Relaxed structures: I4/mmm Pt2Si(100) on P3121 IrGe4(10-10)

2 cells of Pt2Si(100) on 1 of IrGe4(10-10), with [001] along [1-210]; the film is strained by +4.2% and −1.2% in the plane and −1.3% along its normal. The learned potential PET-MAD placed the film on the substrate, for up to three pairs of terminations. DFT then relaxed up to 6 Å on each side of the interface, with the rest of the substrate held and the rest of the film rigid, and the same atoms of each slab alone.

The interface (36 Ge, 9 Ir, 24 Pt and 12 Si atoms), relaxed in r2SCAN+rVV10:
81
Lattice="6.2061 0 0 0 7.7792 0 0 0 40.32" pbc="T T F"
Ge 5.589 4.227 6.852
Ge 2.956 4.333 7.02
Ge 3.306 6.832 7.342
Ge 5.712 6.53 7.716
Ir 1.131 2.76 7.811
Ge 3.216 1.453 7.978
Ge 0.808 0.586 8.903
Ge 5.107 2.841 9.036
Ir 4.137 5.186 9.357
Ge 1.964 3.998 9.714
Ge 3.171 7.383 10.114
Ge 0.156 5.609 10.393
Ge 4.936 1.234 10.971
Ir 0.962 0.015 11.356
Ge 2.155 2.247 11.614
Ge 3.933 4.818 11.84
Ge 0.234 3.89 12.619
Ir 4.24 2.593 13.024
Ge 2.386 6.483 13.024
Ge 5.738 6.483 13.024
Ge 0.234 1.296 13.43
Ge 3.9 0.387 14.202
Ge 2.173 2.98 14.433
Ir 0.983 5.186 14.727
Ge 5.013 3.89 15.09
Ge 0.133 7.392 15.61
Ge 3.236 5.573 15.813
Ge 1.91 1.296 16.333
Ir 4.086 0 16.696
Ge 5.288 2.21 16.985
Ge 0.832 4.826 17.231
Ge 3.345 3.886 17.994
Ir 1.133 2.601 18.392
Ge 5.496 6.513 18.407
Ge 2.685 6.542 18.516
Ge 3.375 1.349 18.781
Ge 0.869 0.342 19.531
Ge 5.375 3.029 19.887
Ir 4.109 5.164 20.059
Ge 1.951 3.931 20.483
Ge 0.084 5.509 21.287
Ge 4.879 1.128 21.48
Ge 3.202 6.875 21.614
Ir 0.896 7.762 21.946
Ge 2.26 2.052 22.083
Pt 3.936 5.769 23.734
Pt 4.079 1.975 23.773
Pt 0.771 5.709 23.78
Pt 0.709 1.936 23.948
Si 5.5 7.654 23.86
Si 5.475 3.893 23.978
Si 2.403 1.885 25.715
Si 2.408 5.793 25.694
Pt 3.936 7.737 25.737
Pt 0.879 3.868 25.813
Pt 3.885 3.854 25.793
Pt 0.869 7.683 25.774
Pt 0.849 1.89 27.688
Pt 3.936 1.889 27.697
Si 5.49 3.847 27.696
Pt 0.852 5.787 27.715
Pt 3.929 5.799 27.696
Si 5.495 7.722 27.69
Si 2.39 1.9 29.638
Pt 0.826 3.843 29.635
Pt 3.954 3.842 29.636
Si 2.39 5.789 29.638
Pt 0.826 7.732 29.635
Pt 3.954 7.732 29.636
Pt 0.8 1.896 31.539
Pt 3.982 1.896 31.539
Pt 0.8 5.786 31.539
Pt 3.982 5.785 31.539
Si 5.495 3.842 31.695
Si 5.495 7.732 31.695
Pt 3.809 3.84 33.449
Pt 3.809 7.73 33.449
Si 2.392 1.896 33.468
Pt 0.977 3.84 33.45
Si 2.392 5.785 33.468
Pt 0.977 7.729 33.45

The slab of P3121 IrGe4(10-10) alone (36 Ge and 9 Ir atoms), relaxed in r2SCAN+rVV10:
45
Lattice="6.2061 0 0 0 7.7792 0 0 0 28.8" pbc="T T F"
Ge 5.589 4.227 6.78
Ge 2.956 4.333 6.948
Ge 3.306 6.832 7.27
Ge 5.712 6.53 7.644
Ir 1.131 2.76 7.739
Ge 3.216 1.453 7.906
Ge 0.808 0.586 8.831
Ge 5.107 2.841 8.964
Ir 4.137 5.186 9.285
Ge 1.964 3.998 9.642
Ge 3.171 7.383 10.042
Ge 0.156 5.609 10.321
Ge 4.936 1.234 10.9
Ir 0.962 0.015 11.284
Ge 2.155 2.247 11.542
Ge 3.933 4.818 11.768
Ge 0.234 3.89 12.547
Ir 4.24 2.593 12.952
Ge 2.386 6.483 12.952
Ge 5.738 6.483 12.952
Ge 0.234 1.296 13.358
Ge 3.9 0.387 14.13
Ge 2.173 2.98 14.361
Ir 0.983 5.186 14.655
Ge 5.013 3.89 15.018
Ge 0.133 7.392 15.538
Ge 3.236 5.573 15.741
Ge 1.91 1.296 16.261
Ir 4.086 0 16.624
Ge 5.274 2.227 16.931
Ge 0.82 4.791 17.138
Ge 3.328 3.839 17.95
Ir 1.13 2.585 18.332
Ge 5.463 6.447 18.304
Ge 2.611 6.521 18.363
Ge 3.392 1.294 18.777
Ge 0.781 0.349 19.375
Ge 5.407 3.108 19.88
Ir 4.022 5.182 19.942
Ge 1.89 3.906 20.526
Ge 6.142 5.615 21.16
Ge 3.04 6.974 21.281
Ge 4.805 1.215 21.513
Ir 0.803 0.032 21.731
Ge 2.354 1.898 22.057

The strained slab of I4/mmm Pt2Si(100) alone (24 Pt and 12 Si atoms), relaxed in r2SCAN+rVV10:
36
Lattice="6.2061 0 0 0 7.7792 0 0 0 23.04" pbc="T T F"
Pt 0.699 1.902 6.728
Pt 4.085 1.901 6.728
Si 5.495 3.846 6.7
Pt 0.699 5.791 6.728
Pt 4.085 5.791 6.728
Si 5.495 7.736 6.7
Si 2.392 1.902 8.493
Si 2.392 5.791 8.493
Pt 0.871 3.846 8.637
Pt 3.913 3.846 8.637
Pt 0.871 7.736 8.637
Pt 3.913 7.736 8.637
Pt 0.863 1.902 10.54
Pt 3.919 1.901 10.541
Pt 0.863 5.791 10.54
Pt 3.919 5.791 10.541
Si 5.494 3.846 10.558
Si 5.494 7.736 10.558
Si 2.391 1.903 12.489
Pt 0.827 3.846 12.486
Pt 3.954 3.846 12.487
Si 2.391 5.793 12.489
Pt 0.827 7.736 12.486
Pt 3.954 7.735 12.487
Pt 0.8 1.9 14.389
Pt 3.983 1.899 14.39
Pt 0.8 5.789 14.389
Pt 3.983 5.789 14.39
Si 5.496 3.846 14.546
Si 5.496 7.735 14.546
Si 2.393 1.899 16.318
Pt 0.978 3.843 16.301
Pt 3.81 3.844 16.3
Si 2.393 5.789 16.318
Pt 0.978 7.733 16.301
Pt 3.81 7.734 16.3

The interface (36 Ge, 9 Ir, 24 Pt and 12 Si atoms), relaxed in r2SCAN+rVV10:
81
Lattice="6.2061 0 0 0 7.7792 0 0 0 40.32" pbc="T T F"
Ge 3.054 6.89 6.775
Ge 4.956 0.777 7.436
Ir 1.034 0.029 7.836
Ge 2.21 2.138 7.899
Ge 3.924 4.843 8.158
Ge 0.289 3.836 8.722
Ge 5.806 6.295 9.127
Ir 4.275 2.568 9.242
Ge 2.456 6.505 9.427
Ge 0.265 1.324 9.813
Ge 3.947 0.422 10.515
Ge 2.169 2.972 10.682
Ir 0.998 5.179 11.005
Ge 5.043 3.873 11.304
Ge 0.108 7.388 11.817
Ge 3.255 5.532 12.12
Ge 1.91 1.296 12.612
Ir 4.086 0 12.975
Ge 5.276 2.206 13.27
Ge 0.797 4.799 13.5
Ge 3.337 3.89 14.273
Ir 1.137 2.593 14.678
Ge 2.635 6.483 14.678
Ge 5.489 6.483 14.678
Ge 3.337 1.296 15.084
Ge 0.797 0.387 15.856
Ge 5.276 2.98 16.087
Ir 4.086 5.186 16.381
Ge 1.91 3.89 16.744
Ge 3.248 7.406 17.256
Ge 0.125 5.58 17.499
Ge 5.032 1.288 17.989
Ir 0.998 0.008 18.372
Ge 2.201 2.201 18.603
Ge 3.945 4.842 18.881
Ge 0.323 3.886 19.565
Ir 4.226 2.579 20.052
Ge 2.406 6.545 20.086
Ge 5.742 6.566 20.187
Ge 0.246 1.33 20.464
Ge 4.021 0.344 21.382
Ge 2.128 2.817 21.481
Ir 0.973 5.174 21.696
Ge 4.931 4.083 21.819
Ge 3.168 5.534 22.713
Pt 1.613 3.44 23.834
Pt 1.482 7.309 23.791
Pt 4.505 7.374 23.767
Si 6.196 1.391 24.045
Si 6.2 5.475 23.995
Pt 4.95 3.386 24.113
Pt 1.596 1.476 25.806
Si 3.119 3.427 25.781
Si 3.061 7.319 25.821
Pt 4.615 1.421 25.908
Pt 1.568 5.364 25.859
Pt 4.625 5.455 25.864
Si 0.001 1.484 27.783
Pt 1.564 3.409 27.766
Pt 4.638 3.439 27.762
Si 6.203 5.368 27.791
Pt 1.538 7.324 27.775
Pt 4.644 7.31 27.825
Pt 1.532 1.48 29.72
Pt 4.66 1.479 29.721
Si 3.096 3.426 29.723
Pt 1.532 5.369 29.72
Pt 4.66 5.368 29.721
Si 3.096 7.316 29.723
Pt 1.506 3.423 31.624
Pt 4.688 3.422 31.624
Pt 1.506 7.312 31.624
Pt 4.688 7.312 31.624
Si 6.201 1.479 31.78
Si 6.201 5.369 31.78
Pt 1.683 1.476 33.535
Pt 4.515 1.477 33.534
Pt 1.683 5.366 33.535
Pt 4.515 5.367 33.534
Si 3.098 3.422 33.553
Si 3.098 7.312 33.553

The slab of P3121 IrGe4(10-10) alone (36 Ge and 9 Ir atoms), relaxed in r2SCAN+rVV10:
45
Lattice="6.2061 0 0 0 7.7792 0 0 0 30.24" pbc="T T F"
Ge 3.054 6.89 7.214
Ge 4.956 0.777 7.875
Ir 1.034 0.029 8.276
Ge 2.21 2.138 8.338
Ge 3.924 4.843 8.597
Ge 0.289 3.836 9.161
Ge 5.806 6.295 9.567
Ir 4.275 2.568 9.682
Ge 2.456 6.505 9.866
Ge 0.265 1.324 10.252
Ge 3.947 0.422 10.954
Ge 2.169 2.972 11.121
Ir 0.998 5.179 11.444
Ge 5.043 3.873 11.743
Ge 0.108 7.388 12.256
Ge 3.255 5.532 12.559
Ge 1.91 1.296 13.051
Ir 4.086 0 13.414
Ge 5.276 2.206 13.709
Ge 0.797 4.799 13.94
Ge 3.337 3.89 14.712
Ir 1.137 2.593 15.117
Ge 2.635 6.483 15.117
Ge 5.489 6.483 15.117
Ge 3.337 1.296 15.523
Ge 0.797 0.387 16.295
Ge 5.276 2.98 16.526
Ir 4.086 5.186 16.82
Ge 1.91 3.89 17.183
Ge 3.256 7.443 17.674
Ge 0.115 5.567 17.964
Ge 5.026 1.322 18.48
Ir 0.986 0.022 18.815
Ge 2.163 2.231 19.099
Ge 3.898 4.78 19.27
Ge 0.228 3.888 19.971
Ge 2.393 6.428 20.376
Ir 4.237 2.617 20.586
Ge 5.732 6.655 20.629
Ge 0.288 1.379 21.021
Ge 3.963 0.318 21.655
Ge 2.146 3.058 21.853
Ir 0.971 5.138 21.991
Ge 4.884 4.418 22.332
Ge 2.959 6.16 23.009

The interface (36 Ge, 9 Ir, 24 Pt and 12 Si atoms), relaxed in r2SCAN+rVV10:
81
Lattice="6.2061 0 0 0 7.7792 0 0 0 40.32" pbc="T T F"
Ge 5.406 3.224 6.988
Ir 3.942 5.115 7.289
Ge 1.712 3.984 7.428
Ge 6.184 5.949 7.818
Ge 3.052 7.296 7.899
Ge 4.994 1.209 8.503
Ir 0.928 0.003 9.121
Ge 2.252 2.11 9.171
Ge 3.912 4.819 9.646
Ge 0.291 3.909 10.182
Ir 4.255 2.589 10.68
Ge 5.695 6.441 10.676
Ge 2.385 6.512 10.721
Ge 0.25 1.366 11.11
Ge 3.945 0.386 11.849
Ge 2.173 2.98 12.076
Ir 0.983 5.186 12.37
Ge 5.013 3.89 12.733
Ge 0.133 7.392 13.254
Ge 3.236 5.573 13.456
Ge 1.91 1.296 13.976
Ir 4.086 0 14.339
Ge 5.276 2.206 14.634
Ge 0.797 4.799 14.864
Ge 3.337 3.89 15.637
Ir 1.137 2.593 16.042
Ge 2.635 6.483 16.042
Ge 5.489 6.483 16.042
Ge 3.337 1.296 16.448
Ge 0.838 0.38 17.245
Ge 5.256 2.936 17.44
Ir 4.044 5.165 17.732
Ge 1.857 3.865 18.15
Ge 0.113 5.661 18.611
Ge 3.274 7.418 18.671
Ge 5.103 1.322 19.436
Ir 0.99 7.737 19.729
Ge 2.046 2.237 20.12
Ge 3.996 4.554 20.161
Ge 2.393 6.177 21.201
Ge 6.022 5.979 21.286
Ir 4.156 2.467 21.42
Ge 0.352 3.47 21.514
Ge 4.174 0.019 21.708
Ge 0.986 0.743 22.532
Pt 2.317 2.971 23.559
Pt 5.58 6.788 23.635
Pt 5.686 2.946 23.72
Pt 2.588 6.831 23.662
Si 3.974 1.252 23.862
Si 4.014 4.725 23.867
Si 0.927 6.819 25.611
Pt 2.445 0.973 25.689
Pt 5.564 0.95 25.682
Si 0.932 2.899 25.685
Pt 2.414 4.864 25.655
Pt 5.626 4.876 25.686
Si 4.028 0.958 27.616
Pt 2.483 2.924 27.607
Pt 5.576 2.919 27.611
Si 4.027 4.868 27.583
Pt 2.47 6.795 27.603
Pt 5.594 6.802 27.611
Pt 2.493 0.97 29.546
Pt 5.571 0.971 29.545
Si 0.929 2.917 29.547
Pt 2.493 4.86 29.546
Pt 5.571 4.86 29.545
Si 0.929 6.807 29.547
Pt 2.521 2.913 31.449
Pt 5.545 2.914 31.448
Pt 2.521 6.803 31.449
Pt 5.545 6.803 31.448
Si 4.035 0.97 31.605
Si 4.035 4.86 31.605
Pt 2.348 0.968 33.359
Pt 5.722 0.967 33.36
Si 0.931 2.913 33.377
Pt 2.348 4.858 33.359
Pt 5.722 4.857 33.36
Si 0.931 6.803 33.377

The slab of P3121 IrGe4(10-10) alone (36 Ge and 9 Ir atoms), relaxed in r2SCAN+rVV10:
45
Lattice="6.2061 0 0 0 7.7792 0 0 0 28.8" pbc="T T F"
Ge 5.406 3.224 6.775
Ir 3.942 5.115 7.076
Ge 1.712 3.984 7.215
Ge 6.184 5.949 7.605
Ge 3.052 7.296 7.687
Ge 4.994 1.209 8.29
Ir 0.928 0.003 8.908
Ge 2.252 2.11 8.959
Ge 3.912 4.819 9.433
Ge 0.291 3.909 9.97
Ir 4.255 2.589 10.467
Ge 5.695 6.441 10.463
Ge 2.385 6.512 10.508
Ge 0.25 1.366 10.897
Ge 3.945 0.386 11.636
Ge 2.173 2.98 11.863
Ir 0.983 5.186 12.158
Ge 5.013 3.89 12.521
Ge 0.133 7.392 13.041
Ge 3.236 5.573 13.243
Ge 1.91 1.296 13.763
Ir 4.086 0 14.126
Ge 5.276 2.206 14.421
Ge 0.797 4.799 14.652
Ge 3.337 3.89 15.424
Ir 1.137 2.593 15.829
Ge 2.635 6.483 15.829
Ge 5.489 6.483 15.829
Ge 3.337 1.296 16.235
Ge 0.86 0.369 17.008
Ge 5.248 2.915 17.233
Ir 4.06 5.151 17.533
Ge 1.845 3.934 17.895
Ge 3.241 7.327 18.506
Ge 0.095 5.655 18.56
Ge 5.024 1.214 19.146
Ir 0.99 0.032 19.479
Ge 1.871 2.407 19.864
Ge 4.049 4.525 19.991
Ir 4.105 2.333 21.07
Ge 2.505 6.289 21.072
Ge 0.062 5.911 21.303
Ge 0.063 3.399 21.487
Ge 5.934 0.588 21.753
Ge 2.326 0.778 21.899
